Relaxed structures: P63/mmc AlTi4N3(0001) on Fm-3m Cu(100)

5 cells of AlTi4N3(0001) on 6 of Cu(100), with [1-100] along [011]; the film is strained by +1.7% and −2.1% in the plane and +0.3% along its normal. The learned potential PET-MAD placed the film on the substrate, for up to three pairs of terminations. DFT then relaxed up to 6 Å on each side of the interface, with the rest of the substrate held and the rest of the film rigid, and the same atoms of each slab alone.

The interface (5 Al, 42 Cu, 15 N and 20 Ti atoms), relaxed in r2SCAN+rVV10:
82
Lattice="-5.0479 0 0 -2.5239 -7.5718 0 0 0 35.84" pbc="T T F"
Cu -5.048 -5.049 6.888
Cu -2.524 -5.049 6.888
Cu -5.048 -2.525 6.888
Cu -2.524 -2.525 6.888
Cu -5.048 -0.001 6.888
Cu -2.524 -0.001 6.888
Cu -6.311 -6.311 8.606
Cu -3.787 -6.311 8.606
Cu -3.787 -3.787 8.606
Cu -1.263 -3.787 8.606
Cu -3.787 -1.263 8.606
Cu -1.263 -1.263 8.606
Cu -5.047 -7.571 10.384
Cu -2.523 -7.571 10.384
Cu -5.047 -5.047 10.384
Cu -2.523 -5.047 10.384
Cu -5.047 -2.523 10.384
Cu -2.523 -2.523 10.384
Cu -6.31 -6.31 12.138
Cu -3.786 -6.31 12.138
Cu -3.786 -3.786 12.138
Cu -1.262 -3.786 12.138
Cu -3.786 -1.262 12.138
Cu -1.262 -1.262 12.138
Cu -5.054 -7.57 13.915
Cu -5.044 -5.049 13.913
Cu -2.53 -5.048 13.915
Cu -5.038 -2.525 13.911
Cu -2.534 -2.522 13.914
Cu -5.044 0 13.913
Cu -6.313 -6.31 15.684
Cu -3.789 -6.309 15.685
Cu -6.308 -3.785 15.653
Cu -3.791 -3.786 15.71
Cu -3.791 -1.263 15.71
Cu -1.259 -1.262 15.655
Cu -2.547 -7.558 17.467
Cu -5.074 -5.062 17.467
Cu -2.503 -5.026 17.459
Cu -5.09 -2.525 17.474
Cu -2.479 -2.524 17.459
Cu -2.504 -0.02 17.46
Ti -6.276 -7.001 19.611
Ti -3.752 -5.589 19.612
Ti -6.27 -3.995 19.592
Ti -3.755 -2.507 19.632
Ti -1.222 -1.026 19.592
N -2.047 -5.522 20.75
N -4.563 -4.035 20.729
N -4.563 -0.983 20.729
N -4.571 -7.071 20.75
N -2.049 -2.511 20.762
Ti -2.873 -7.056 21.948
Ti -5.398 -5.53 21.947
Ti -2.872 -4.025 21.947
Ti -5.398 -2.507 21.948
Ti -2.873 -0.988 21.947
N -6.239 -7.057 23.214
N -3.714 -5.544 23.214
N -6.239 -4.029 23.214
N -3.715 -2.514 23.215
N -1.19 -1.001 23.214
Ti -4.552 -7.063 24.46
Ti -2.028 -5.548 24.46
Ti -4.552 -4.034 24.46
Ti -2.028 -2.52 24.46
Ti -4.552 -1.005 24.46
N -2.858 -7.063 25.658
N -5.382 -5.548 25.658
N -2.858 -4.034 25.658
N -5.382 -2.52 25.658
N -2.858 -1.005 25.658
Ti -6.214 -7.063 26.812
Ti -3.69 -5.549 26.812
Ti -6.214 -4.034 26.812
Ti -3.69 -2.52 26.812
Ti -1.166 -1.006 26.812
Al -4.498 -7.058 29.036
Al -1.974 -5.544 29.036
Al -4.498 -4.029 29.036
Al -1.974 -2.515 29.036
Al -4.498 -1 29.036

The strained slab of P63/mmc AlTi4N3(0001) alone (5 Al, 15 N and 20 Ti atoms), relaxed in r2SCAN+rVV10:
40
Lattice="-5.0479 0 0 -2.5239 -7.5718 0 0 0 23.04" pbc="T T F"
Ti -6.249 -7.04 6.823
Ti -3.725 -5.526 6.823
Ti -6.249 -4.011 6.823
Ti -3.725 -2.497 6.823
Ti -1.201 -0.983 6.823
N -4.564 -7.042 7.939
N -2.04 -5.527 7.939
N -4.564 -4.013 7.939
N -2.04 -2.499 7.939
N -4.564 -0.984 7.939
Ti -2.873 -7.04 9.148
Ti -5.397 -5.526 9.148
Ti -2.873 -4.012 9.148
Ti -5.397 -2.497 9.148
Ti -2.873 -0.983 9.148
N -6.235 -7.046 10.419
N -3.711 -5.531 10.419
N -6.235 -4.017 10.419
N -3.711 -2.503 10.419
N -1.187 -0.988 10.419
Ti -4.549 -7.053 11.662
Ti -2.025 -5.539 11.662
Ti -4.549 -4.025 11.662
Ti -2.025 -2.51 11.662
Ti -4.549 -0.996 11.662
N -2.855 -7.053 12.86
N -5.379 -5.539 12.86
N -2.855 -4.024 12.86
N -5.379 -2.51 12.86
N -2.855 -0.996 12.86
Ti -6.211 -7.053 14.014
Ti -3.687 -5.539 14.014
Ti -6.211 -4.025 14.014
Ti -3.687 -2.51 14.014
Ti -1.163 -0.996 14.014
Al -4.495 -7.048 16.238
Al -1.971 -5.534 16.238
Al -4.495 -4.02 16.238
Al -1.971 -2.505 16.238
Al -4.495 -0.991 16.238

The interface (5 Al, 42 Cu, 15 N and 20 Ti atoms), relaxed in r2SCAN+rVV10:
82
Lattice="-5.0479 0 0 -2.5239 -7.5718 0 0 0 35.84" pbc="T T F"
Cu -5.048 -5.049 6.947
Cu -2.524 -5.049 6.947
Cu -5.048 -2.525 6.947
Cu -2.524 -2.525 6.947
Cu -5.048 -0.001 6.947
Cu -2.524 -0.001 6.947
Cu -6.311 -6.311 8.665
Cu -3.787 -6.311 8.665
Cu -3.787 -3.787 8.665
Cu -1.263 -3.787 8.665
Cu -3.787 -1.263 8.665
Cu -1.263 -1.263 8.665
Cu -5.047 -7.571 10.443
Cu -2.523 -7.571 10.443
Cu -5.047 -5.047 10.443
Cu -2.523 -5.047 10.443
Cu -5.047 -2.523 10.443
Cu -2.523 -2.523 10.443
Cu -6.31 -6.31 12.197
Cu -3.786 -6.31 12.197
Cu -3.786 -3.786 12.197
Cu -1.262 -3.786 12.197
Cu -3.786 -1.262 12.197
Cu -1.262 -1.262 12.197
Cu -5.05 -7.568 13.969
Cu -2.527 -5.053 13.976
Cu -5.054 -5.044 13.973
Cu -5.052 -2.522 13.985
Cu -2.525 -2.522 13.969
Cu -0.002 -0.006 13.987
Cu -6.306 -6.296 15.745
Cu -3.786 -3.803 15.742
Cu -3.769 -1.265 15.747
Cu -3.802 -6.323 15.756
Cu -1.282 -3.769 15.75
Cu -1.286 -1.258 15.768
Cu -2.535 -5.111 17.538
Cu -5.033 -2.489 17.515
Cu -5.018 -0.018 17.514
Cu -5.079 -7.54 17.587
Cu -5.075 -4.974 17.553
Cu -2.559 -2.579 17.58
Al -6.229 -5.992 19.518
Al -3.7 -4.27 19.54
Al -3.712 -1.331 19.497
Al -3.69 -7.363 19.607
Al -1.169 -2.966 19.585
Ti -5.385 -7.415 21.766
Ti -2.853 -5.878 21.765
Ti -5.378 -4.398 21.765
Ti -2.858 -2.854 21.765
Ti -5.378 -1.357 21.765
N -7.074 -7.405 22.919
N -4.545 -5.9 22.923
N -2.022 -4.371 22.922
N -4.549 -2.87 22.919
N -2.021 -1.348 22.923
Ti -3.718 -7.409 24.123
Ti -6.242 -5.895 24.124
Ti -3.718 -4.379 24.124
Ti -1.194 -2.866 24.123
Ti -3.718 -1.351 24.125
N -5.405 -7.405 25.384
N -2.881 -5.891 25.384
N -5.405 -4.377 25.384
N -2.881 -2.862 25.384
N -5.405 -1.348 25.384
Ti -7.103 -7.404 26.624
Ti -4.579 -5.889 26.624
Ti -2.055 -4.375 26.624
Ti -4.579 -2.861 26.624
Ti -2.055 -1.346 26.624
N -3.743 -7.405 27.86
N -6.267 -5.891 27.86
N -3.744 -4.376 27.86
N -1.22 -2.862 27.86
N -3.743 -1.347 27.86
Ti -5.432 -7.411 28.994
Ti -2.908 -5.896 28.994
Ti -5.432 -4.382 28.994
Ti -2.908 -2.868 28.994
Ti -5.432 -1.353 28.994

The strained slab of P63/mmc AlTi4N3(0001) alone (5 Al, 15 N and 20 Ti atoms), relaxed in r2SCAN+rVV10:
40
Lattice="-5.0479 0 0 -2.5239 -7.5718 0 0 0 23.04" pbc="T T F"
Al -3.688 -7.41 6.789
Al -6.212 -5.896 6.789
Al -3.688 -4.382 6.789
Al -1.165 -2.867 6.789
Al -3.688 -1.353 6.789
Ti -5.392 -7.41 9.006
Ti -2.868 -5.896 9.006
Ti -5.392 -4.382 9.006
Ti -2.868 -2.867 9.006
Ti -5.392 -1.353 9.006
N -7.087 -7.41 10.173
N -4.564 -5.896 10.173
N -2.039 -4.381 10.173
N -4.564 -2.867 10.173
N -2.039 -1.352 10.173
Ti -3.736 -7.416 11.379
Ti -6.26 -5.901 11.379
Ti -3.736 -4.387 11.379
Ti -1.212 -2.873 11.379
Ti -3.736 -1.358 11.379
N -5.421 -7.409 12.628
N -2.898 -5.895 12.628
N -5.421 -4.38 12.628
N -2.897 -2.866 12.628
N -5.421 -1.351 12.628
Ti -7.119 -7.407 13.868
Ti -4.595 -5.893 13.868
Ti -2.071 -4.379 13.868
Ti -4.595 -2.864 13.868
Ti -2.071 -1.35 13.868
N -3.759 -7.408 15.105
N -6.283 -5.894 15.105
N -3.76 -4.38 15.105
N -1.236 -2.865 15.105
N -3.759 -1.351 15.105
Ti -5.448 -7.414 16.238
Ti -2.924 -5.9 16.238
Ti -5.448 -4.385 16.238
Ti -2.924 -2.871 16.238
Ti -5.448 -1.357 16.238
